Relaxed surfaces of ScHfAgSe4 (P4122)

Miller indices refer to the conventional cell with roughly a = 8.0 Å, c = 11.3 Å. A slab's termination, or an adsorbate's site, needn't be the most stable one. Unless it was free, the lattice is the bulk crystal's, which may come from another functional.

A (001) slab (8 Ag, 8 Hf, 8 Sc and 32 Se atoms), relaxed in r2SCAN with the first 26 atoms held:
56
Lattice="7.9242 0 0 0 15.8484 0 0 0 26.189" pbc="T T F"
Se 4.077 2.017 11.576
Se 7.743 2.008 11.614
Se 4.077 9.942 11.576
Se 7.743 9.932 11.614
Sc 5.924 0 11.696
Hf 5.953 3.962 11.696
Sc 5.924 7.924 11.696
Hf 5.953 11.886 11.696
Se 4.077 5.907 11.815
Se 7.743 5.916 11.778
Se 4.077 13.831 11.815
Se 7.743 13.841 11.778
Ag 1.953 1.953 13.094
Ag 1.953 9.878 13.094
Se 5.907 4.077 14.374
Se 5.916 7.743 14.411
Se 5.907 12.001 14.374
Se 5.916 15.667 14.411
Sc 0 5.924 14.493
Hf 3.962 5.953 14.493
Sc 0 13.848 14.493
Hf 3.962 13.877 14.493
Se 2.017 4.077 14.612
Se 2.008 7.743 14.575
Se 2.017 12.001 14.612
Se 2.008 15.667 14.575
Se 2.021 3.85 8.381
Se 2.003 8.015 8.647
Se 2.051 11.568 8.573
Se 5.904 0.518 8.682
Se 2.022 0.319 8.806
Se 5.909 11.538 8.921
Ag 5.645 13.961 8.9
Sc 0.12 2.157 9.039
Se 5.909 8.079 8.958
Sc 0.124 9.787 9.045
Hf 3.818 2.148 9.066
Se 5.896 3.938 9.059
Hf 3.832 9.737 9.075
Ag 1.991 13.791 9.97
Ag 1.954 5.811 10.129
Ag 5.845 9.876 16.142
Ag 5.825 1.84 16.158
Sc 2.001 0 17.146
Hf 1.964 3.854 17.119
Hf 1.972 11.869 17.121
Se 3.817 5.894 17.217
Sc 2.013 8.124 17.155
Se 3.87 13.844 17.152
Ag 6.047 4.421 17.277
Se 0.279 5.926 17.344
Se 0.201 13.849 17.262
Se 0.221 9.986 17.448
Se 0.202 2.014 17.502
Se 3.719 2.038 17.732
Se 3.729 10.014 17.696

A (103) slab (16 Ag, 16 Hf, 16 Sc and 64 Se atoms), relaxed in r2SCAN with the first 44 atoms held:
112
Lattice="7.9242 0 0 0 26.2741 0 0 0 28.4914" pbc="T T F"
Hf 1.971 1.18 11.804
Hf 3.962 7.739 11.808
Sc 0 7.766 11.796
Sc 5.924 14.317 11.804
Sc 0 20.868 11.812
Hf 3.962 20.895 11.8
Ag 5.971 3.593 12.214
Ag 1.953 16.68 12.238
Se 2.008 6.085 12.496
Se 5.907 19.146 12.49
Se 5.916 6.155 12.645
Se 7.743 12.535 12.733
Se 2.017 19.248 12.707
Se 0.181 25.721 12.71
Se 3.847 25.746 12.74
Se 4.077 12.543 12.771
Hf 5.953 10.732 13.491
Sc 2 23.869 13.491
Se 4.077 8.922 14.211
Se 7.743 8.929 14.249
Se 3.847 21.993 14.242
Se 2.017 2.216 14.276
Se 5.916 15.309 14.338
Se 0.181 22.018 14.272
Se 5.907 2.318 14.492
Se 2.008 15.379 14.486
Ag 1.953 4.784 14.745
Ag 5.971 17.871 14.768
Sc 0 0.596 15.17
Hf 3.962 0.57 15.183
Sc 5.924 7.147 15.178
Sc 0 13.698 15.187
Hf 3.962 13.725 15.174
Hf 1.971 20.284 15.178
Ag 1.953 9.51 15.612
Ag 5.971 22.697 15.588
Se 5.907 11.977 15.865
Se 2.008 25.189 15.871
Se 5.916 25.259 16.019
Se 4.077 5.373 16.146
Se 7.743 5.366 16.108
Se 2.017 12.078 16.081
Se 0.181 18.551 16.085
Se 3.847 18.576 16.115
Se 5.867 3.115 7.234
Se 0.909 9.969 7.181
Se 2.103 16.229 7.186
Se 7.172 23.142 7.158
Se 1.999 3.445 7.712
Se 5.936 16.673 7.735
Ag 5.743 5.257 8.509
Sc 7.836 1.893 8.612
Sc 0.113 15.075 8.601
Hf 3.94 15.063 8.648
Ag 2.127 18.294 8.617
Hf 4.005 1.942 8.658
Sc 6.203 21.561 8.7
Hf 1.714 8.37 8.807
Se 5.864 0.165 8.967
Ag 7.242 10.841 9.016
Se 2.06 13.316 8.975
Ag 0.764 23.756 9.064
Se 3.79 6.836 9.209
Se 5.973 13.329 9.176
Se 1.997 0.161 9.304
Se 7.906 6.599 9.319
Se 4.146 19.83 9.298
Se 7.916 19.663 9.358
Sc 1.964 4.809 9.998
Hf 5.986 17.988 10.014
Se 4.119 16.182 10.93
Se 0.204 3.016 10.957
Se 3.805 3.035 10.953
Se 7.722 16.166 10.952
Se 1.973 9.495 11.064
Se 5.902 9.535 11.057
Se 2.026 22.583 11.066
Se 5.937 22.554 11.113
Ag 5.989 25.233 11.216
Ag 1.94 12.199 11.251
Hf 5.866 3.607 16.95
Sc 2.054 16.702 16.929
Se 4.007 1.784 17.595
Se 3.903 14.873 17.6
Se 1.934 21.332 17.643
Se 7.695 1.72 17.655
Se 5.999 8.163 17.672
Se 0.243 14.814 17.702
Se 5.927 21.315 17.746
Se 2.001 8.184 17.825
Ag 1.401 23.93 18.217
Ag 1.842 3.122 18.321
Ag 6.235 10.735 18.31
Sc 0.006 6.408 18.441
Hf 2.061 13.002 18.435
Ag 6.058 16.154 18.357
Sc 0.044 19.531 18.438
Sc 5.846 26.193 18.437
Hf 3.942 19.671 18.743
Hf 3.963 6.603 18.813
Se 3.724 24.838 19.24
Se 5.924 4.793 19.305
Se 2.013 17.995 19.339
Se 4.116 11.871 19.495
Se 5.975 18.306 19.65
Hf 5.284 22.946 19.607
Se 1.95 5.188 19.741
Se 0.516 11.393 19.667
Sc 2.632 9.815 19.773
Se 7.323 24.465 19.847
Se 4.066 8.037 20.889
Se 4.017 21.191 20.879

A (111) slab (12 Ag, 12 Hf, 12 Sc and 48 Se atoms), relaxed in r2SCAN with the first 36 atoms held:
84
Lattice="11.2065 0 0 5.6033 12.5136 0 0 0 29.9759" pbc="T T F"
Ag 5.603 10.01 11.944
Se 7.06 1.799 12.456
Se 9.915 8.254 12.51
Sc 9.792 1.852 12.617
Se 4.147 7.96 12.647
Sc 12.621 8.121 12.593
Se 1.292 1.866 12.773
Ag 8.444 6.237 13.231
Se 12.498 10.609 13.689
Se 4.147 4.514 13.815
Sc 9.792 10.622 13.845
Sc 12.621 4.353 13.87
Se 9.915 4.22 13.952
Se 7.06 10.675 14.007
Ag 5.603 2.464 14.519
Se 12.754 6.836 14.976
Hf 1.408 0.607 15.104
Se 9.913 0.735 15.114
Hf 4.195 6.857 15.116
Se 4.055 0.481 15.171
Se 6.897 6.942 15.213
Ag 13.969 11.239 15.736
Se 12.5 3.023 16.259
Se 9.659 9.484 16.302
Hf 9.799 3.108 16.356
Se 4.31 9.23 16.359
Hf 7.011 9.358 16.369
Se 7.151 3.129 16.497
Ag 11.207 7.501 16.954
Se 4.312 5.745 17.52
Se 7.06 11.804 17.466
Sc 7.018 5.612 17.603
Sc 9.792 11.857 17.627
Se 9.75 5.451 17.657
Se 12.498 11.87 17.783
Ag 2.841 3.728 18.241
Se 15.881 11.078 7.292
Se 6.985 4.377 7.748
Se 9.573 10.738 7.697
Sc 4.528 4.501 8.084
Sc 7.114 11.212 8.216
Se 1.131 1.197 8.525
Se 9.674 7.053 8.573
Ag 14.713 9.434 8.786
Se 7.08 0.611 8.924
Sc 9.822 0.526 8.996
Se 4.394 6.837 8.97
Sc 7.186 6.695 9.203
Hf 9.806 9.353 9.8
Se 7.139 9.247 10.009
Hf 7.121 2.917 10.099
Se 9.687 3.068 10.158
Se 4.308 3.197 10.176
Se 12.519 9.414 10.154
Ag 2.569 1.011 10.619
Ag 10.067 5.761 10.772
Se 9.886 11.715 11.343
Hf 12.512 11.828 11.341
Se 6.834 5.375 11.386
Se 12.722 5.607 11.419
Se 15.231 11.97 11.369
Hf 4.104 5.637 11.474
Se 6.971 8.1 18.718
Se 12.757 8.306 18.842
Se 4.376 1.735 18.866
Sc 7.174 1.777 18.94
Se 9.886 1.987 18.858
Sc 4.269 8.212 19.076
Se 7.245 4.259 20.036
Hf 9.939 4.437 19.969
Se 9.895 10.533 19.967
Se 15.36 10.632 20.086
Ag 6.3 12.343 20.132
Se 12.481 4.427 20.241
Ag 4.716 4.835 20.232
Ag 9.06 8.001 20.285
Hf 12.818 10.649 20.257
Hf 4.247 0.318 20.972
Hf 12.543 7.039 21.05
Se 6.826 0.531 21.415
Se 3.889 6.936 21.384
Se 10.046 6.27 21.826
Se 2.126 0.769 22.071
Se 12.352 9.216 22.344
